Relaxed crystal structures

BaSr4O5 (I4/m), relaxed in r2SCAN+rVV10:
{"group": "I4/m", "cell": {"a": 8.252, "c": 5.225}, "sites": [["Sr", "8h", 0.1976, 0.3994, 0], ["Ba", "2a", 0, 0, 0], ["O", "2b", 0, 0, 0.5], ["O", "8h", 0.1057, 0.6891, 0]]}

K4O(SO4) (Cmc21), relaxed in r2SCAN+rVV10:
{"group": "Cmc2_1", "cell": {"a": 5.504, "b": 17.678, "c": 7.762}, "sites": [["K", "4a", 0, 0.2962, 0.191], ["K", "4a", 0, 0.3329, 0.7628], ["K", "4a", 0, 0.4614, 0.3456], ["K", "4a", 0.5, 0.4351, 1.0186], ["S", "4a", 0.5, 0.3567, 0.4951], ["O", "4a", 0, 0.4163, 0.0236], ["O", "4a", 0.5, 0.4226, 0.3777], ["O", "4a", 0.5, 0.3818, 0.6777], ["O", "8b", 0.2808, 0.3094, 0.4638]]}

Na4O(SO4) (P21), relaxed in r2SCAN+rVV10:
{"group": "P2_1", "cell": {"a": 4.724, "b": 7.074, "c": 8.67, "beta": 105.5}, "sites": [["Na", "2a", 0.84, 0.185, 0.6056], ["Na", "2a", 0.8552, 0.7735, 0.6845], ["Na", "2a", 0.9835, 0.3237, 0.9498], ["Na", "2a", 0.4368, 0.0335, 0.8642], ["S", "2a", 0.4332, 0.467, 0.7113], ["O", "2a", 0.9224, 0.0252, 0.8372], ["O", "2a", 0.4161, 0.398, 0.8697], ["O", "2a", 0.318, 0.6627, 0.6802], ["O", "2a", 0.7448, 0.4686, 0.7071], ["O", "2a", 0.2675, 0.3378, 0.5836]]}

Ra4BaO5 (I4/m), relaxed in r2SCAN+rVV10:
{"group": "I4/m", "cell": {"a": 8.954, "c": 5.665}, "sites": [["Ra", "8h", 0.2012, 0.3995, 0], ["Ba", "2a", 0, 0, 0], ["O", "2b", 0, 0, 0.5], ["O", "8h", 0.0981, 0.7075, 0]]}

K4O(SO4) (P21/m), relaxed in r2SCAN+rVV10:
{"group": "P2_1/m", "cell": {"a": 4.803, "b": 8.087, "c": 9.802, "beta": 93.55}, "sites": [["K", "4f", 0.5503, -0.0604, 0.6415], ["K", "2e", 1.0233, 0.25, 0.7028], ["K", "2b", 0.5, 0, 0], ["S", "2e", -0.011, 0.25, 0.1341], ["O", "2e", 0.5048, 0.25, 0.5823], ["O", "2e", 0.2989, 0.25, 0.1371], ["O", "2e", -0.1244, 0.25, -0.0102], ["O", "4f", -0.1022, 0.0986, 0.2049]]}

Ba4BeO5 (P21), relaxed in r2SCAN:
{"group": "P2_1", "cell": {"a": 5.807, "b": 6.878, "c": 10.045, "beta": 109.61}, "sites": [["Ba", "2a", 0.7489, 0.1776, 0.5607], ["Ba", "2a", 0.9589, 0.685, 0.6876], ["Ba", "2a", 1.0776, 0.3189, 0.9888], ["Ba", "2a", 0.4204, 0.1259, 0.7999], ["Be", "2a", 0.4991, 0.5816, 0.8], ["O", "2a", 0.9938, 0.0302, 0.8105], ["O", "2a", 0.3512, 0.5396, 0.9035], ["O", "2a", 0.4589, 0.7728, 0.7105], ["O", "2a", 0.7101, 0.4432, 0.7959], ["O", "2a", 0.13, 0.3437, 0.5596]]}

Ra4BaO5 (R-3m), relaxed in r2SCAN+rVV10:
{"group": "R-3m", "cell": {"a": 3.898, "c": 50.202}, "sites": [["Ba", "3a", 0, 0, 0], ["Ra", "6c", 0, 0, 0.2678], ["Ra", "6c", 0, 0, 0.1329], ["O", "6c", 0, 0, 0.3649], ["O", "6c", 0, 0, 0.4325], ["O", "3b", 0, 0, 0.5]]}

Ba4CaO5 (R-3m), relaxed in r2SCAN+rVV10:
{"group": "R-3m", "cell": {"a": 3.689, "c": 47.789}, "sites": [["Ca", "3a", 0, 0, 0], ["Ba", "6c", 0, 0, 0.2711], ["Ba", "6c", 0, 0, 0.1319], ["O", "6c", 0, 0, 0.3606], ["O", "6c", 0, 0, 0.4304], ["O", "3b", 0, 0, 0.5]]}

BaSr4O5 (R-3m), relaxed in r2SCAN:
{"group": "R-3m", "cell": {"a": 3.653, "c": 46.43}, "sites": [["Ba", "3a", 0, 0, 0], ["Sr", "6c", 0, 0, 0.4028], ["Sr", "6c", 0, 0, 0.1346], ["O", "6c", 0, 0, 0.297], ["O", "6c", 0, 0, 0.2307], ["O", "3b", 0, 0, 0.5]]}

BaSr4O5 (R3m), relaxed in r2SCAN:
{"group": "R3m", "cell": {"a": 3.654, "c": 46.103}, "sites": [["Ba", "3a", 0, 0, 0.4024], ["Sr", "3a", 0, 0, 0.0003], ["Sr", "3a", 0, 0, 0.1378], ["Sr", "3a", 0, 0, 0.869], ["Sr", "3a", 0, 0, 0.6013], ["O", "3a", 0, 0, 0.6991], ["O", "3a", 0, 0, 0.7724], ["O", "3a", 0, 0, 0.5034], ["O", "3a", 0, 0, 0.2346], ["O", "3a", 0, 0, 0.3014]]}

RaBa4O5 (P63/mmc), relaxed in r2SCAN+rVV10:
{"group": "P6_3/mmc", "cell": {"a": 3.792, "c": 33.143}, "sites": [["Ra", "2c", "1/3", "2/3", 0.25], ["Ba", "4f", "1/3", "2/3", 0.0495], ["Ba", "4f", "1/3", "2/3", 0.6486], ["O", "2a", 0, 0, 0], ["O", "4e", 0, 0, 0.0991], ["O", "4e", 0, 0, 0.1981]]}

BaSr4O5 (R-3m), relaxed in r2SCAN:
{"group": "R-3m", "cell": {"a": 3.654, "c": 92.212}, "sites": [["Ba", "6c", 0, 0, 0.299], ["Sr", "3a", 0, 0, 0], ["Sr", "3b", 0, 0, 0.5], ["Sr", "6c", 0, 0, 0.0687], ["Sr", "6c", 0, 0, 0.4344], ["Sr", "6c", 0, 0, 0.1995], ["O", "6c", 0, 0, 0.3494], ["O", "6c", 0, 0, 0.386], ["O", "6c", 0, 0, 0.2485], ["O", "6c", 0, 0, 0.1171], ["O", "6c", 0, 0, 0.1506]]}

BaSr4O5 (R-3m), relaxed in r2SCAN+rVV10:
{"group": "R-3m", "cell": {"a": 3.639, "c": 91.869}, "sites": [["Ba", "6c", 0, 0, 0.299], ["Sr", "3a", 0, 0, 0], ["Sr", "3b", 0, 0, 0.5], ["Sr", "6c", 0, 0, 0.0687], ["Sr", "6c", 0, 0, 0.4344], ["Sr", "6c", 0, 0, 0.1995], ["O", "6c", 0, 0, 0.3494], ["O", "6c", 0, 0, 0.386], ["O", "6c", 0, 0, 0.2484], ["O", "6c", 0, 0, 0.1171], ["O", "6c", 0, 0, 0.1506]]}

BaSr4O5 (P63/mmc), relaxed in r2SCAN+rVV10:
{"group": "P6_3/mmc", "cell": {"a": 3.662, "c": 30.298}, "sites": [["Ba", "2d", "1/3", "2/3", 0.75], ["Sr", "4f", "1/3", "2/3", 0.0487], ["Sr", "4e", 0, 0, 0.1462], ["O", "2a", 0, 0, 0], ["O", "4f", "1/3", "2/3", 0.5975], ["O", "4f", "1/3", "2/3", 0.1946]]}

BaSr4O5 (P-3m1), relaxed in r2SCAN:
{"group": "P-3m1", "cell": {"a": 3.676, "c": 30.421}, "sites": [["Ba", "2d", "1/3", "2/3", 0.8961], ["Sr", "1a", 0, 0, 0], ["Sr", "1b", 0, 0, 0.5], ["Sr", "2c", 0, 0, 0.2077], ["Sr", "2d", "1/3", "2/3", 0.3051], ["Sr", "2d", "1/3", "2/3", 0.5974], ["O", "2d", "1/3", "2/3", 0.0485], ["O", "2d", "1/3", "2/3", 0.1592], ["O", "2d", "1/3", "2/3", 0.7436], ["O", "2c", 0, 0, 0.3539], ["O", "2d", "1/3", "2/3", 0.4513]]}

BaSr4O5 (R-3m), relaxed in r2SCAN+rVV10:
{"group": "R-3m", "cell": {"a": 3.662, "c": 90.884}, "sites": [["Ba", "6c", 0, 0, 0.3517], ["Sr", "6c", 0, 0, 0.2804], ["Sr", "6c", 0, 0, 0.0855], ["Sr", "6c", 0, 0, 0.4513], ["Sr", "6c", 0, 0, 0.1829], ["O", "3a", 0, 0, 0], ["O", "3b", 0, 0, 0.5], ["O", "6c", 0, 0, 0.0368], ["O", "6c", 0, 0, 0.4026], ["O", "6c", 0, 0, 0.2316], ["O", "6c", 0, 0, 0.1342]]}
